Relaxed structures from a DFT study of Ru(acac)2(CO)2 adsorbed on Ru(10-15)

They can include metastable forms and reference structures, such as a clean host or a free molecule. Learned potentials proposed many of the starting structures, and made any amorphous part.

A slab (C12H14O6Ru101), relaxed in rev-vdW-DF2 with the first 50 atoms held:
133
Lattice="14.2115 0 0 -6.4626 11.9131 0 0 0 27.5" pbc="T T F"
Ru 7.378 0.919 6
Ru 6.086 3.301 6
Ru 4.793 5.684 6
Ru 3.501 8.067 6
Ru 2.208 10.449 6
Ru 0.273 0.148 6.134
Ru -1.02 2.53 6.134
Ru -2.312 4.913 6.134
Ru -3.605 7.296 6.134
Ru -4.897 9.678 6.134
Ru 4.793 1.058 6.803
Ru 3.501 3.441 6.803
Ru 2.208 5.824 6.803
Ru 0.916 8.206 6.803
Ru -0.377 10.589 6.803
Ru 11.899 0.287 6.937
Ru 10.607 2.67 6.937
Ru 9.314 5.053 6.937
Ru 8.022 7.435 6.937
Ru 6.729 9.818 6.937
Ru 2.208 1.198 7.607
Ru 0.916 3.581 7.607
Ru -0.377 5.963 7.607
Ru -1.669 8.346 7.607
Ru -2.962 10.729 7.607
Ru 9.314 0.427 7.741
Ru 8.022 2.81 7.741
Ru 6.729 5.192 7.741
Ru 5.437 7.575 7.741
Ru 4.144 9.957 7.741
Ru -0.377 1.338 8.41
Ru -1.669 3.72 8.41
Ru -2.962 6.103 8.41
Ru -4.254 8.485 8.41
Ru -5.547 10.868 8.41
Ru 6.729 0.567 8.544
Ru 5.437 2.949 8.544
Ru 4.144 5.332 8.544
Ru 2.852 7.714 8.544
Ru 1.559 10.097 8.544
Ru 11.25 1.477 9.214
Ru 9.957 3.86 9.214
Ru 8.665 6.242 9.214
Ru 7.372 8.625 9.214
Ru 6.08 11.008 9.214
Ru 4.144 0.706 9.348
Ru 2.852 3.089 9.348
Ru 1.559 5.471 9.348
Ru 0.267 7.854 9.348
Ru -1.026 10.237 9.348
Ru 8.671 1.62 10.021
Ru 7.382 4.007 10.012
Ru 6.09 6.386 10.009
Ru 4.799 8.767 10.021
Ru 3.506 11.155 10.025
Ru 1.569 0.858 10.121
Ru 0.278 3.233 10.113
Ru -1.015 5.615 10.114
Ru -2.308 7.998 10.113
Ru -3.604 10.366 10.125
Ru 6.079 1.756 10.797
Ru 4.79 4.143 10.797
Ru 3.497 6.524 10.793
Ru 2.199 8.91 10.773
Ru 0.891 11.274 10.803
Ru 13.161 0.977 10.928
Ru 11.871 3.362 10.932
Ru 10.589 5.746 10.932
Ru 9.304 8.12 10.938
Ru 7.986 10.514 10.917
Ru 0.899 6.658 11.63
Ru -0.4 9.051 11.63
Ru -1.704 11.411 11.625
Ru 10.569 1.112 11.749
Ru 3.471 1.887 11.651
Ru 9.287 3.506 11.737
Ru 2.183 4.271 11.651
Ru 8.003 5.872 11.74
Ru 6.697 8.264 11.761
Ru 5.402 10.639 11.758
Ru 0.86 2.023 12.319
Ru -0.393 4.372 12.306
Ru -1.696 6.767 12.337
Ru -4.315 11.595 12.311
Ru -3.024 9.233 12.423
Ru 7.953 1.221 12.484
Ru 6.678 3.617 12.477
Ru 5.392 6.006 12.476
Ru 4.073 8.387 12.482
Ru 2.815 10.778 12.466
Ru 12.589 2.166 13.076
Ru 11.322 4.567 13.141
Ru 9.936 6.916 13.129
Ru 8.605 9.372 13.075
Ru 7.387 11.768 13.072
Ru 5.473 1.453 13.231
Ru 4.191 3.813 13.229
Ru 2.912 6.186 13.23
Ru 1.601 8.52 13.297
Ru 0.276 10.938 13.325
O -1.126 6.69 14.346
C -3.469 9.537 14.383
H 0.747 4.88 14.732
C -1.349 5.461 14.84
O -4.588 9.922 14.832
O -0.706 10.208 15.029
O -3.752 7.14 15.129
C 10.386 5.795 15.23
C -2.632 5.004 15.271
Ru -2.066 8.584 15.252
C -0.133 4.756 15.387
H 8.238 5.788 15.434
C 1.506 9.191 15.38
C 0.61 10.374 15.353
H -0.313 3.685 15.547
H 9.003 4.191 15.638
H 2.551 9.48 15.566
H 11.547 4.07 15.839
C 9.115 5.265 15.839
H 6.708 0.446 16.129
H 3.176 7.31 16.201
C 1.12 8.036 16.189
C 0.891 11.492 16.328
H 1.941 11.809 16.265
H 0.096 5.234 16.355
O -0.061 7.748 16.48
H 1.963 6.15 16.85
C 2.244 7.208 16.777
C -2.613 9.291 16.834
H 9.142 5.431 16.931
H 0.694 11.139 17.359
H 2.431 7.57 17.802
O -2.981 9.742 17.841

A slab (C12H14O6Ru101), relaxed in rev-vdW-DF2 with the first 50 atoms held:
133
Lattice="14.2115 0 0 -6.4626 11.9131 0 0 0 27.5" pbc="T T F"
Ru 7.378 0.919 6
Ru 6.086 3.301 6
Ru 4.793 5.684 6
Ru 3.501 8.067 6
Ru 2.208 10.449 6
Ru 0.273 0.148 6.134
Ru -1.02 2.53 6.134
Ru -2.312 4.913 6.134
Ru -3.605 7.296 6.134
Ru -4.897 9.678 6.134
Ru 4.793 1.058 6.803
Ru 3.501 3.441 6.803
Ru 2.208 5.824 6.803
Ru 0.916 8.206 6.803
Ru -0.377 10.589 6.803
Ru 11.899 0.287 6.937
Ru 10.607 2.67 6.937
Ru 9.314 5.053 6.937
Ru 8.022 7.435 6.937
Ru 6.729 9.818 6.937
Ru 2.208 1.198 7.607
Ru 0.916 3.581 7.607
Ru -0.377 5.963 7.607
Ru -1.669 8.346 7.607
Ru -2.962 10.729 7.607
Ru 9.314 0.427 7.741
Ru 8.022 2.81 7.741
Ru 6.729 5.192 7.741
Ru 5.437 7.575 7.741
Ru 4.144 9.957 7.741
Ru -0.377 1.338 8.41
Ru -1.669 3.72 8.41
Ru -2.962 6.103 8.41
Ru -4.254 8.485 8.41
Ru -5.547 10.868 8.41
Ru 6.729 0.567 8.544
Ru 5.437 2.949 8.544
Ru 4.144 5.332 8.544
Ru 2.852 7.714 8.544
Ru 1.559 10.097 8.544
Ru 11.25 1.477 9.214
Ru 9.957 3.86 9.214
Ru 8.665 6.242 9.214
Ru 7.372 8.625 9.214
Ru 6.08 11.008 9.214
Ru 4.144 0.706 9.348
Ru 2.852 3.089 9.348
Ru 1.559 5.471 9.348
Ru 0.267 7.854 9.348
Ru -1.026 10.237 9.348
Ru 8.667 1.624 10.005
Ru 7.384 4 10.009
Ru 6.083 6.39 10.005
Ru 4.801 8.774 10.014
Ru 3.507 11.151 10.012
Ru 1.572 0.853 10.113
Ru 0.274 3.236 10.121
Ru -1.017 5.618 10.127
Ru -2.31 7.994 10.12
Ru -3.598 10.384 10.117
Ru 6.083 1.76 10.797
Ru 4.785 4.138 10.795
Ru 3.494 6.524 10.796
Ru 2.199 8.906 10.796
Ru 0.909 11.293 10.796
Ru 13.172 0.988 10.938
Ru 8.001 10.505 10.946
Ru 11.874 3.361 10.97
Ru 10.588 5.741 10.956
Ru 9.303 8.117 10.951
Ru 2.194 4.271 11.639
Ru -1.694 11.417 11.648
Ru 10.57 1.109 11.724
Ru 3.476 1.887 11.653
Ru 9.309 3.502 11.719
Ru 7.999 5.882 11.704
Ru 0.888 6.652 11.651
Ru 6.711 8.259 11.74
Ru -0.403 9.031 11.654
Ru 5.411 10.646 11.742
Ru 0.922 2.008 12.309
Ru -0.415 4.428 12.317
Ru -1.686 6.794 12.323
Ru -2.983 9.215 12.324
Ru -4.3 11.557 12.328
Ru 7.967 1.24 12.475
Ru 6.672 3.616 12.469
Ru 5.374 6.012 12.467
Ru 4.09 8.392 12.472
Ru 2.795 10.77 12.473
Ru 12.635 2.173 13.149
Ru 9.975 6.976 13.131
Ru 8.714 9.376 13.086
Ru 7.425 11.725 13.08
Ru 5.483 1.432 13.235
Ru 4.197 3.819 13.236
Ru 11.304 4.601 13.206
Ru 2.896 6.201 13.233
Ru 1.607 8.576 13.239
Ru 0.315 10.961 13.235
H 7.397 4.996 14.622
H 0.942 4.08 14.833
O 10.014 4.915 14.935
C 9.241 6.064 14.932
C -0.95 3.047 15.026
O -1.703 4.21 15.035
H 7.182 6.717 15.052
H 9.715 0.327 15.153
C 7.79 5.82 15.24
C 12.592 1.8 15.322
H 1.089 2.351 15.254
C 9.873 7.306 15.322
C 0.49 3.262 15.416
H -1.447 8.793 15.401
H 4.816 11.436 15.423
H 13.233 0.92 15.482
H 9.212 8.175 15.465
H -3.037 9.587 15.544
C 10.605 0.299 15.808
C 11.25 1.651 15.817
C -3.032 7.449 15.898
C -2.392 8.806 15.97
O 10.557 2.584 16.34
H 7.679 5.529 16.3
O -2.362 6.504 16.431
H 0.549 3.533 16.486
Ru 11.197 4.54 16.599
H 10.258 0.048 16.821
H -2.144 9.04 17.016
C 9.903 4.878 17.901
C -1.825 4.162 17.982
O 9.117 5.081 18.724
O -1.096 3.928 18.849

A slab (C12H14O6Ru101), relaxed in rev-vdW-DF2 with the first 50 atoms held:
133
Lattice="14.2115 0 0 -6.4626 11.9131 0 0 0 27.5" pbc="T T F"
Ru 7.378 0.919 6
Ru 6.086 3.301 6
Ru 4.793 5.684 6
Ru 3.501 8.067 6
Ru 2.208 10.449 6
Ru 0.273 0.148 6.134
Ru -1.02 2.53 6.134
Ru -2.312 4.913 6.134
Ru -3.605 7.296 6.134
Ru -4.897 9.678 6.134
Ru 4.793 1.058 6.803
Ru 3.501 3.441 6.803
Ru 2.208 5.824 6.803
Ru 0.916 8.206 6.803
Ru -0.377 10.589 6.803
Ru 11.899 0.287 6.937
Ru 10.607 2.67 6.937
Ru 9.314 5.053 6.937
Ru 8.022 7.435 6.937
Ru 6.729 9.818 6.937
Ru 2.208 1.198 7.607
Ru 0.916 3.581 7.607
Ru -0.377 5.963 7.607
Ru -1.669 8.346 7.607
Ru -2.962 10.729 7.607
Ru 9.314 0.427 7.741
Ru 8.022 2.81 7.741
Ru 6.729 5.192 7.741
Ru 5.437 7.575 7.741
Ru 4.144 9.957 7.741
Ru -0.377 1.338 8.41
Ru -1.669 3.72 8.41
Ru -2.962 6.103 8.41
Ru -4.254 8.485 8.41
Ru -5.547 10.868 8.41
Ru 6.729 0.567 8.544
Ru 5.437 2.949 8.544
Ru 4.144 5.332 8.544
Ru 2.852 7.714 8.544
Ru 1.559 10.097 8.544
Ru 11.25 1.477 9.214
Ru 9.957 3.86 9.214
Ru 8.665 6.242 9.214
Ru 7.372 8.625 9.214
Ru 6.08 11.008 9.214
Ru 4.144 0.706 9.348
Ru 2.852 3.089 9.348
Ru 1.559 5.471 9.348
Ru 0.267 7.854 9.348
Ru -1.026 10.237 9.348
Ru 8.676 1.621 10.006
Ru 7.381 4.004 10.002
Ru 6.074 6.387 9.998
Ru 4.801 8.775 10.005
Ru 3.507 11.155 10.01
Ru 1.572 0.846 10.119
Ru 0.279 3.233 10.119
Ru -1.012 5.617 10.118
Ru -2.318 8.004 10.137
Ru -3.6 10.369 10.133
Ru 6.073 1.754 10.802
Ru 4.788 4.144 10.796
Ru 3.497 6.519 10.794
Ru 2.189 8.904 10.801
Ru 0.896 11.289 10.801
Ru 13.165 0.984 10.939
Ru 10.611 5.736 10.913
Ru 9.277 8.147 10.905
Ru 8.007 10.499 10.947
Ru 11.877 3.367 10.954
Ru 10.591 1.129 11.738
Ru 3.475 1.883 11.657
Ru 9.295 3.514 11.715
Ru 2.183 4.271 11.654
Ru 7.978 5.874 11.706
Ru 0.89 6.657 11.662
Ru 6.712 8.272 11.728
Ru -0.386 9.053 11.679
Ru 5.417 10.65 11.733
Ru -1.69 11.431 11.654
Ru 0.879 2.008 12.331
Ru -0.384 4.399 12.328
Ru -1.671 6.745 12.325
Ru -4.319 11.581 12.344
Ru 7.978 1.255 12.469
Ru 6.682 3.623 12.464
Ru 5.386 6.008 12.469
Ru 4.093 8.396 12.461
Ru -3.012 9.157 12.522
Ru 2.813 10.784 12.467
Ru 9.914 6.876 13.031
Ru 12.617 2.197 13.096
Ru 7.4 11.757 13.082
Ru 5.49 1.483 13.247
Ru 4.194 3.824 13.233
Ru 11.285 4.623 13.177
Ru 2.909 6.195 13.233
Ru 8.665 9.364 13.153
Ru 1.686 8.567 13.262
Ru 0.423 11.035 13.315
C -1.345 9.617 13.458
O -0.867 9.874 14.582
H 8.337 3.979 14.92
O 9.498 6.325 14.949
H 5.662 8.479 14.915
C 10.152 5.121 15.075
Ru -3.931 8.275 15.245
O 8.305 8.85 15.156
H 6.045 10.158 15.277
C -2.65 5.086 15.356
H 0.333 6.649 15.405
O -2.066 7.449 15.445
H 9.737 3.04 15.501
C 9.243 4.02 15.544
C -1.766 6.21 15.517
C -3.426 10.041 15.51
H -0.033 4.909 15.633
C 6.033 9.145 15.719
H 11.948 4.147 15.764
O -3.23 11.146 15.804
C -0.337 5.93 15.901
C 7.411 8.735 16.102
H 8.933 4.225 16.587
H 5.341 9.114 16.568
H -0.232 6.067 16.991
O -4.14 7.803 17.261
C 7.711 8.259 17.377
C 8.957 7.825 17.883
H 6.87 8.211 18.067
H 9.207 6.221 19.272
C 9.024 7.307 19.297
H 9.876 7.767 19.817
H 8.101 7.497 19.856

A slab (C12H14O6Ru101), relaxed in rev-vdW-DF2 with the first 50 atoms held:
133
Lattice="14.2115 0 0 -6.4626 11.9131 0 0 0 27.5" pbc="T T F"
Ru 7.378 0.919 6
Ru 6.086 3.301 6
Ru 4.793 5.684 6
Ru 3.501 8.067 6
Ru 2.208 10.449 6
Ru 0.273 0.148 6.134
Ru -1.02 2.53 6.134
Ru -2.312 4.913 6.134
Ru -3.605 7.296 6.134
Ru -4.897 9.678 6.134
Ru 4.793 1.058 6.803
Ru 3.501 3.441 6.803
Ru 2.208 5.824 6.803
Ru 0.916 8.206 6.803
Ru -0.377 10.589 6.803
Ru 11.899 0.287 6.937
Ru 10.607 2.67 6.937
Ru 9.314 5.053 6.937
Ru 8.022 7.435 6.937
Ru 6.729 9.818 6.937
Ru 2.208 1.198 7.607
Ru 0.916 3.581 7.607
Ru -0.377 5.963 7.607
Ru -1.669 8.346 7.607
Ru -2.962 10.729 7.607
Ru 9.314 0.427 7.741
Ru 8.022 2.81 7.741
Ru 6.729 5.192 7.741
Ru 5.437 7.575 7.741
Ru 4.144 9.957 7.741
Ru -0.377 1.338 8.41
Ru -1.669 3.72 8.41
Ru -2.962 6.103 8.41
Ru -4.254 8.485 8.41
Ru -5.547 10.868 8.41
Ru 6.729 0.567 8.544
Ru 5.437 2.949 8.544
Ru 4.144 5.332 8.544
Ru 2.852 7.714 8.544
Ru 1.559 10.097 8.544
Ru 11.25 1.477 9.214
Ru 9.957 3.86 9.214
Ru 8.665 6.242 9.214
Ru 7.372 8.625 9.214
Ru 6.08 11.008 9.214
Ru 4.144 0.706 9.348
Ru 2.852 3.089 9.348
Ru 1.559 5.471 9.348
Ru 0.267 7.854 9.348
Ru -1.026 10.237 9.348
Ru 8.669 1.625 10.005
Ru 7.386 4.008 10.014
Ru 6.092 6.386 10.012
Ru 4.789 8.771 10.005
Ru 3.507 11.148 10.009
Ru 1.568 0.853 10.127
Ru 0.275 3.229 10.12
Ru -1.013 5.619 10.117
Ru -2.306 8.001 10.113
Ru -3.603 10.384 10.12
Ru 6.08 1.759 10.796
Ru 4.784 4.141 10.796
Ru 3.494 6.527 10.796
Ru 2.206 8.908 10.797
Ru 0.908 11.286 10.795
Ru 10.586 5.74 10.946
Ru 9.294 8.136 10.938
Ru 13.173 0.976 10.956
Ru 11.888 3.352 10.951
Ru 7.997 10.509 10.97
Ru 0.891 6.652 11.648
Ru -1.684 11.419 11.639
Ru 10.584 1.117 11.704
Ru 3.474 1.886 11.651
Ru 9.297 3.494 11.74
Ru 2.182 4.266 11.654
Ru 7.997 5.881 11.743
Ru 6.692 8.257 11.724
Ru -0.402 9.035 11.653
Ru 5.431 10.65 11.719
Ru 0.899 2.029 12.323
Ru -0.398 4.45 12.324
Ru -1.715 6.792 12.328
Ru -2.955 9.156 12.309
Ru -4.292 11.576 12.317
Ru 7.96 1.247 12.467
Ru 6.676 3.627 12.472
Ru 5.38 6.005 12.473
Ru 4.09 8.388 12.475
Ru 2.795 10.764 12.469
Ru 12.563 2.213 13.131
Ru 11.299 4.611 13.086
Ru 10.01 6.96 13.08
Ru 8.758 9.322 13.149
Ru 5.481 1.436 13.233
Ru 4.192 3.811 13.239
Ru 2.901 6.196 13.235
Ru 1.606 8.58 13.235
Ru 0.32 10.967 13.236
Ru 7.427 11.749 13.206
H 9.987 0.243 14.628
H -2.928 11.221 14.831
O 12.606 0.158 14.94
C 11.834 1.307 14.936
C -4.824 10.196 15.024
O -5.573 11.363 15.032
H 9.776 1.963 15.062
H 5.837 7.493 15.149
C 10.384 1.065 15.247
C 12.467 2.551 15.322
C 8.713 8.953 15.322
H -2.788 9.492 15.253
H 1.146 4.041 15.383
H 7.392 6.68 15.438
C -3.383 10.405 15.415
H 11.807 3.42 15.465
H -0.445 4.833 15.537
H 9.35 8.069 15.481
C 6.719 7.462 15.814
C 7.373 8.811 15.823
C -0.434 2.695 15.89
C 0.205 4.053 15.958
H 10.275 0.772 16.307
O 0.24 1.751 16.421
O 6.687 9.747 16.351
H -3.322 10.677 16.484
Ru 7.334 11.702 16.6
H 6.36 7.217 16.824
H 0.459 4.287 17.002
C 12.51 0.137 17.906
C -5.682 11.33 17.98
O 11.728 0.346 18.732
O -4.95 11.101 18.845
